Relaxed point defects in Bi5Ru2O12 (C2/m)

Each is one defect in a periodic cell, named by the atoms that it adds and removes. Nearby atoms may have rearranged, and its site needn't be the most stable one. Unless it was free, the lattice is the bulk crystal's, which may come from another functional.

One Ru vacancy (Bi30O72Ru11, net moment 2 μB), relaxed in r2SCAN:
113
Lattice="-8.664 2.965 7.2514 0.0069 11.8796 0.0004 -27.855 11.8634 7.3629" pbc="T T T"
Bi -2.826 8.881 0.958
Bi -2.533 2.794 1.115
O -7.144 14.848 2.249
O -7.124 5.953 2.435
O -7.065 8.883 2.352
O -7.1 11.822 2.406
Bi -4.7 11.964 2.375
Bi -4.677 5.789 2.486
O -9.338 10.376 3.032
O -9.372 7.4 3.117
O -9.334 13.33 3.098
O -9.362 4.431 3.16
Ru -7.477 4.351 3.633
Ru -7.463 13.413 3.619
Ru -7.547 7.505 3.668
Ru -7.527 10.291 3.663
O -5.542 13.296 3.992
O -5.596 4.47 4.106
O -12.058 7.448 4.232
O -5.699 7.389 4.349
O -5.685 10.346 4.309
O -12.115 10.358 4.332
O -12.129 13.364 4.342
O -12.068 16.3 4.257
Bi -17.078 8.91 4.848
Bi -10.454 11.881 4.84
Bi -10.354 5.937 4.86
O -7.886 5.906 4.892
O -14.335 8.877 4.866
O -7.851 11.887 4.866
Bi -16.801 14.894 4.909
O -14.348 14.86 4.864
O -7.767 2.933 4.99
O -14.338 5.947 4.954
O -8.006 8.915 5.026
O -14.423 11.861 4.998
Bi -18.662 11.859 6.115
Bi -12.334 8.921 6.221
Bi -12.31 14.766 6.167
Bi -18.718 17.844 6.318
O -10.289 7.481 6.633
O -17.017 10.16 6.625
O -10.643 13.28 6.611
O -16.886 13.406 6.597
O -10.614 10.472 6.748
O -23.022 13.325 6.656
O -17.003 16.307 6.687
O -23.316 16.37 6.715
O -23.329 19.197 6.746
O -10.309 4.489 6.751
O -17.056 7.363 6.754
O -23.113 10.368 6.98
Bi -8.702 8.851 7.204
Bi -14.99 11.863 7.212
Bi -21.399 14.789 7.217
Bi -14.982 5.965 7.363
Bi -21.397 8.932 7.374
Bi -27.738 11.878 7.354
O -13.42 13.328 7.591
O -26.1 16.441 7.621
O -13.238 10.482 7.658
O -13.48 7.504 7.903
O -26.229 13.337 7.864
O -19.733 13.456 7.939
O -19.536 16.401 7.894
O -25.912 19.478 7.909
O -25.948 22.279 7.863
O -19.759 10.31 7.982
O -13.47 16.327 7.988
O -19.566 19.185 7.973
Bi -17.863 8.861 8.311
Bi -17.868 14.838 8.3
Bi -24.279 17.811 8.334
Bi -24.209 11.842 8.375
O -28.536 15.194 9.533
O -28.545 20.526 9.514
O -22.066 8.897 9.553
O -22.167 14.826 9.569
Bi -26.062 20.818 9.63
O -28.003 11.848 9.663
O -22.173 11.895 9.677
Bi -19.75 11.873 9.695
O -22.208 17.782 9.675
Bi -26.266 14.745 9.798
Bi -19.673 17.797 9.759
O -28.628 17.922 9.771
O -30.516 12.985 9.919
O -24.337 10.37 10.099
O -24.451 13.302 10.309
O -24.462 16.323 10.325
O -24.414 19.345 10.254
O -30.854 16.231 10.442
O -30.833 19.451 10.369
O -30.382 22.43 10.768
Ru -22.558 10.298 10.89
Ru -22.639 13.427 10.92
Ru -22.654 16.231 10.879
Ru -22.571 19.38 10.874
Ru -28.977 19.496 10.939
Ru -28.976 16.45 10.959
Ru -29.196 23.703 11.006
O -26.967 13.604 11.537
O -27.114 16.331 11.538
O -27.145 19.54 11.523
O -29.32 17.913 12.174
Bi -31.892 20.712 12.221
O -27.856 22.844 12.152
Bi -31.51 14.79 12.304
O -29.781 12.765 12.425
O -29.378 15.328 12.438
O -29.448 20.431 12.393
Bi -33.763 17.849 13.549
Bi -33.621 23.725 13.522

One Bi vacancy (Bi29O72Ru12, net moment 1 μB), relaxed in r2SCAN:
113
Lattice="-8.664 2.965 7.2514 0.0069 11.8796 0.0004 -27.855 11.8634 7.3629" pbc="T T T"
Bi -2.826 2.961 1.034
Bi -2.815 8.918 1.028
O -7.033 2.955 2.291
Bi -4.616 5.94 2.421
O -7.135 5.952 2.431
O -7.086 8.904 2.429
O -7.098 11.866 2.44
Bi -4.608 11.883 2.436
O -9.342 4.456 2.917
O -9.382 7.407 3.026
O -9.357 10.422 3.011
O -9.347 13.354 2.996
Ru -7.518 4.347 3.633
Ru -7.518 13.459 3.648
Ru -7.547 7.45 3.67
Ru -7.53 10.373 3.664
O -12.086 7.469 4.169
O -12.099 10.394 4.198
O -12.077 13.351 4.19
O -12.058 16.297 4.189
O -5.732 4.448 4.298
O -5.715 7.373 4.346
O -5.69 10.439 4.323
O -5.721 13.373 4.332
Bi -16.753 8.954 4.81
Bi -16.801 14.82 4.834
O -14.277 5.92 4.924
Bi -10.474 5.941 4.867
O -7.952 5.911 4.855
O -14.334 8.891 4.912
O -7.969 8.911 4.917
Bi -10.454 11.884 4.868
O -7.925 11.893 4.865
O -14.306 14.87 4.885
O -8.016 14.852 4.947
O -14.283 11.889 5.081
Bi -12.24 8.909 6.25
Bi -18.64 11.923 6.271
Bi -12.204 14.846 6.262
Bi -18.589 17.782 6.297
O -23.062 10.209 6.537
O -10.578 7.362 6.634
O -10.593 13.299 6.641
O -23.101 13.477 6.578
O -10.617 4.524 6.652
O -16.689 10.422 6.694
O -10.595 10.458 6.664
O -16.821 13.332 6.687
O -16.77 16.339 6.742
O -23.245 16.3 6.78
O -23.374 19.184 6.779
O -16.777 7.362 6.895
Bi -15.122 11.86 7.235
Bi -21.57 14.836 7.243
Bi -21.432 8.922 7.308
Bi -15.115 17.8 7.278
Bi -27.725 17.807 7.435
Bi -27.63 11.856 7.482
O -19.568 13.328 7.807
O -26.103 16.386 7.838
O -19.483 16.393 7.83
O -13.209 7.473 7.893
O -19.82 10.351 7.913
O -13.228 10.369 7.882
O -26.23 13.437 7.926
O -13.158 13.442 7.932
O -13.189 16.276 7.927
O -19.532 19.247 7.861
O -26.237 22.15 7.932
O -26.121 19.234 7.977
Bi -17.852 8.841 8.34
Bi -17.868 14.834 8.331
Bi -24.31 17.809 8.376
O -22.309 14.83 9.573
O -28.503 17.784 9.641
O -22.278 20.81 9.629
O -28.599 23.747 9.624
Bi -19.758 11.848 9.703
O -22.248 11.902 9.739
O -22.221 17.796 9.69
Bi -19.671 17.801 9.686
Bi -26.126 20.884 9.739
Bi -26.128 14.714 9.754
O -28.597 14.829 9.77
O -28.574 20.787 9.758
O -24.45 19.248 10.32
O -30.82 13.356 10.423
O -30.808 16.326 10.394
O -24.472 16.338 10.416
O -30.803 19.274 10.368
O -24.521 10.407 10.545
O -30.812 22.248 10.461
O -24.531 13.377 10.6
Ru -22.643 10.392 10.871
Ru -22.628 13.455 10.923
Ru -22.606 16.239 10.936
Ru -22.594 19.328 10.907
Ru -28.984 13.261 10.966
Ru -28.991 16.398 10.977
Ru -28.97 19.204 10.983
Ru -28.97 22.321 10.99
O -27.095 13.371 11.448
O -27.108 22.257 11.433
O -27.128 19.283 11.57
O -27.151 16.286 11.67
O -29.372 14.834 12.211
Bi -31.902 20.767 12.223
O -29.349 20.758 12.206
O -29.309 11.857 12.346
Bi -31.782 14.816 12.307
O -29.405 17.816 12.318
Bi -33.7 17.693 13.575
Bi -33.635 23.835 13.568
